Relaxed crystal structures

LiSm2YTe5 (Immm), relaxed in r2SCAN:
{"group": "Immm", "cell": {"a": 5.62, "b": 7.981, "c": 15.407}, "sites": [["Li", "2a", 0, 0, 0], ["Sm", "4i", 0, 0, 0.2993], ["Y", "2d", 0.5, 0, 0.5], ["Te", "2c", 0.5, 0.5, 0], ["Te", "8l", 0, 0.258, 0.1519]]}

LiSm2YTe5 (C2/m), relaxed in r2SCAN:
{"group": "C2/m", "cell": {"a": 7.615, "b": 22.195, "c": 7.536, "beta": 108.64}, "sites": [["Y", "2a", 0, 0, 0], ["Li", "4g", 0, 0.2115, 0], ["Y", "2d", 0, 0.5, 0.5], ["Sm", "4h", 0, 0.1011, 0.5], ["Sm", "4h", 0, 0.2986, 0.5], ["Te", "4i", 0.7519, 0, 0.2488], ["Te", "8j", 0.2548, 0.0973, 0.2453], ["Te", "8j", 0.2543, 0.2992, 0.2467]]}

LiSm2YTe5 (Cmc21), relaxed in r2SCAN:
{"group": "Cmc2_1", "cell": {"a": 4.311, "b": 14.322, "c": 18.538}, "sites": [["Li", "4a", 0, -0.0085, 0], ["Y", "4a", 0, 0.2705, 0.1036], ["Sm", "4a", 0, 0.2814, 0.4037], ["Sm", "4a", 0, 0.5202, 0.2454], ["Te", "4a", 0, 0.179, 0.2531], ["Te", "4a", 0, 0.3695, 0.5601], ["Te", "4a", 0, 0.3589, 0.9517], ["Te", "4a", 0, 0.0847, 0.6454], ["Te", "4a", 0, 0.0738, 0.854]]}

LiSm2YTe5 (Fddd), relaxed in r2SCAN:
{"group": "Fddd", "origin": 1, "cell": {"a": 12.311, "b": 8.846, "c": 44.4}, "sites": [["Sm", "16g", 0, 0, 0.0505], ["Sm", "16g", 0, 0, 0.1493], ["Y", "16g", 0, 0, 0.2502], ["Li", "16g", 0, 0, 0.3563], ["Te", "16f", 0, 0.2497, 0], ["Te", "32h", 0.2546, 0.0014, 0.0486], ["Te", "32h", 0.2537, 0.0008, 0.1497]]}

LiSm2YTe5 (C2/m), relaxed in r2SCAN:
{"group": "C2/m", "cell": {"a": 7.644, "b": 13.237, "c": 35.747, "beta": 94.12}, "sites": [["Y", "2a", 0, 0, 0], ["Y", "4g", 0, 0.3333, 0], ["Te", "4i", 0.3501, 0, 0.0494], ["Te", "8j", 0.3499, 0.3333, 0.0494], ["Li", "4i", 0.7025, 0, 0.0986], ["Li", "8j", 0.6984, 0.3347, 0.0986], ["Te", "4i", 0.0494, 0, 0.1467], ["Te", "8j", 0.0493, 0.3334, 0.1468], ["Sm", "4i", 0.4008, 0, 0.1979], ["Sm", "8j", 0.3994, 0.333, 0.1979], ["Te", "4i", 0.754, 0, 0.2491], ["Te", "8j", 0.7485, 0.335, 0.2491], ["Y", "4i", 0.101, 0, 0.2987], ["Te", "4i", 0.4461, 0, 0.3481], ["Te", "8j", 0.4513, 0.3351, 0.3482], ["Sm", "4i", 0.8003, 0, 0.3993], ["Sm", "8j", 0.8002, 0.3325, 0.3993], ["Te", "4i", 0.1544, 0, 0.4506], ["Te", "8j", 0.1491, 0.335, 0.4505], ["Y", "2d", 0.5, 0, 0.5]]}

LiYTe2 (P2/m), relaxed in r2SCAN:
{"group": "P2/m", "cell": {"a": 7.607, "b": 4.399, "c": 7.481, "beta": 93.55}, "sites": [["Y", "1a", 0, 0, 0], ["Y", "1e", 0.5, 0.5, 0], ["Te", "2m", 0.3477, 0, 0.2351], ["Te", "2n", 0.85, 0.5, 0.2376], ["Li", "2m", 0.3054, 0, 0.6013]]}

LiSm2YTe5 (Cmc21), relaxed in r2SCAN:
{"group": "Cmc2_1", "cell": {"a": 4.355, "b": 18.357, "c": 13.316}, "sites": [["Y", "4a", 0, 0.824, 0], ["Te", "4a", 0, 0.3087, 0.167], ["Te", "4a", 0, 0.2999, 0.8378], ["Te", "4a", 0, 0.9876, 0.0057], ["Te", "4a", 0, 0.6578, 0.0066], ["Te", "4a", 0, 0.5061, 0.2734], ["Li", "4a", 0, 0.449, 0.0962], ["Sm", "4a", 0, 0.1145, 0.1781], ["Sm", "4a", 0, 0.8847, 0.3335]]}

LiSm2YTe5 (P2/c), relaxed in r2SCAN:
{"group": "P2/c", "cell": {"a": 7.616, "b": 44.021, "c": 7.647, "beta": 109.44}, "sites": [["Sm", "2e", 0, 0.9251, 0.25], ["Sm", "2e", 0, 0.2238, 0.25], ["Li", "2e", 0, 0.3274, 0.25], ["Li", "2e", 0, 0.6274, 0.25], ["Li", "2e", 0, 0.4259, 0.25], ["Li", "2e", 0, 0.5258, 0.25], ["Y", "2f", 0.5, 0.9751, 0.25], ["Sm", "2f", 0.5, 0.0749, 0.25], ["Y", "2f", 0.5, 0.8755, 0.25], ["Y", "2f", 0.5, 0.175, 0.25], ["Sm", "2f", 0.5, 0.7753, 0.25], ["Y", "2f", 0.5, 0.276, 0.25], ["Sm", "2f", 0.5, 0.674, 0.25], ["Sm", "2f", 0.5, 0.3745, 0.25], ["Sm", "2f", 0.5, 0.5746, 0.25], ["Sm", "2f", 0.5, 0.4747, 0.25], ["Te", "4g", 0.2527, 0.0245, -0.003], ["Te", "4g", 0.2513, 0.0748, 0.5043], ["Te", "4g", 0.2529, 0.1252, -0.0029], ["Te", "4g", 0.2539, 0.1742, 0.4986], ["Te", "4g", 0.253, 0.2247, 0.0054], ["Te", "4g", 0.248, 0.2748, 0.4965], ["Te", "4g", 0.25, 0.3244, 0.0007], ["Te", "4g", 0.2432, 0.375, 0.4993], ["Te", "4g", 0.2442, 0.4249, -0.0022], ["Te", "4g", 0.2444, 0.4751, 0.4982]]}

LiSm2YTe5 (Cmc21), relaxed in r2SCAN+rVV10:
{"group": "Cmc2_1", "cell": {"a": 4.294, "b": 14.196, "c": 18.378}, "sites": [["Li", "4a", 0, -0.0075, 0], ["Y", "4a", 0, 0.2721, 0.103], ["Sm", "4a", 0, 0.2832, 0.4044], ["Sm", "4a", 0, 0.5233, 0.2453], ["Te", "4a", 0, 0.1826, 0.2533], ["Te", "4a", 0, 0.3708, 0.5618], ["Te", "4a", 0, 0.3601, 0.95], ["Te", "4a", 0, 0.0835, 0.6455], ["Te", "4a", 0, 0.0725, 0.8537]]}

LiSm2YTe5 (C2/m), relaxed in r2SCAN+rVV10:
{"group": "C2/m", "cell": {"a": 7.584, "b": 13.135, "c": 35.647, "beta": 94.03}, "sites": [["Sm", "2a", 0, 0, 0], ["Sm", "4g", 0, 0.3333, 0], ["Te", "4i", 0.3505, 0, 0.0515], ["Te", "8j", 0.3503, 0.3333, 0.0515], ["Li", "4i", 0.7004, 0, 0.0992], ["Li", "8j", 0.699, 0.3338, 0.0992], ["Te", "4i", 0.0485, 0, 0.1466], ["Te", "8j", 0.0485, 0.3333, 0.1469], ["Sm", "4i", 0.3986, 0, 0.1982], ["Sm", "8j", 0.399, 0.3335, 0.1982], ["Te", "4i", 0.7486, 0, 0.2497], ["Te", "8j", 0.7495, 0.3329, 0.2497], ["Sm", "4i", 0.0996, 0, 0.2999], ["Te", "4i", 0.4501, 0, 0.3499], ["Te", "8j", 0.4496, 0.3333, 0.3505], ["Y", "4i", 0.7996, 0, 0.4], ["Y", "8j", 0.7996, 0.3341, 0.3999], ["Te", "4i", 0.1492, 0, 0.45], ["Te", "8j", 0.1494, 0.3332, 0.4494], ["Sm", "2d", 0.5, 0, 0.5]]}

LiSm2YTe5 (C2/c), relaxed in r2SCAN:
{"group": "C2/c", "cell": {"a": 15.221, "b": 44.102, "c": 7.636, "beta": 109.27}, "sites": [["Li", "4e", 0, 0.0261, 0.25], ["Li", "4e", 0, 0.1268, 0.25], ["Li", "4e", 0, 0.8255, 0.25], ["Li", "4e", 0, 0.925, 0.25], ["Sm", "4e", 0, 0.4248, 0.25], ["Sm", "4e", 0, 0.7231, 0.25], ["Sm", "8f", 0.2465, 0.0253, 0.7492], ["Sm", "8f", 0.2461, 0.0752, 0.2488], ["Sm", "8f", 0.2453, 0.1748, 0.2526], ["Y", "8f", 0.2462, 0.1252, 0.7485], ["Y", "8f", 0.2492, 0.2244, 0.7475], ["Te", "8f", 0.1201, 0.0249, 0.9994], ["Te", "8f", 0.12, 0.0758, 0.5006], ["Te", "8f", 0.1209, 0.1253, 0.9957], ["Te", "8f", 0.1241, 0.1751, 0.5085], ["Te", "8f", 0.1241, 0.2261, 0.997], ["Te", "8f", 0.1266, 0.4746, 0.5003], ["Te", "8f", 0.1278, 0.2746, 0.5039], ["Te", "8f", 0.1278, 0.375, 0.4967], ["Te", "8f", 0.1278, 0.4241, 0.0042], ["Te", "8f", 0.1288, 0.325, 0.0023]]}
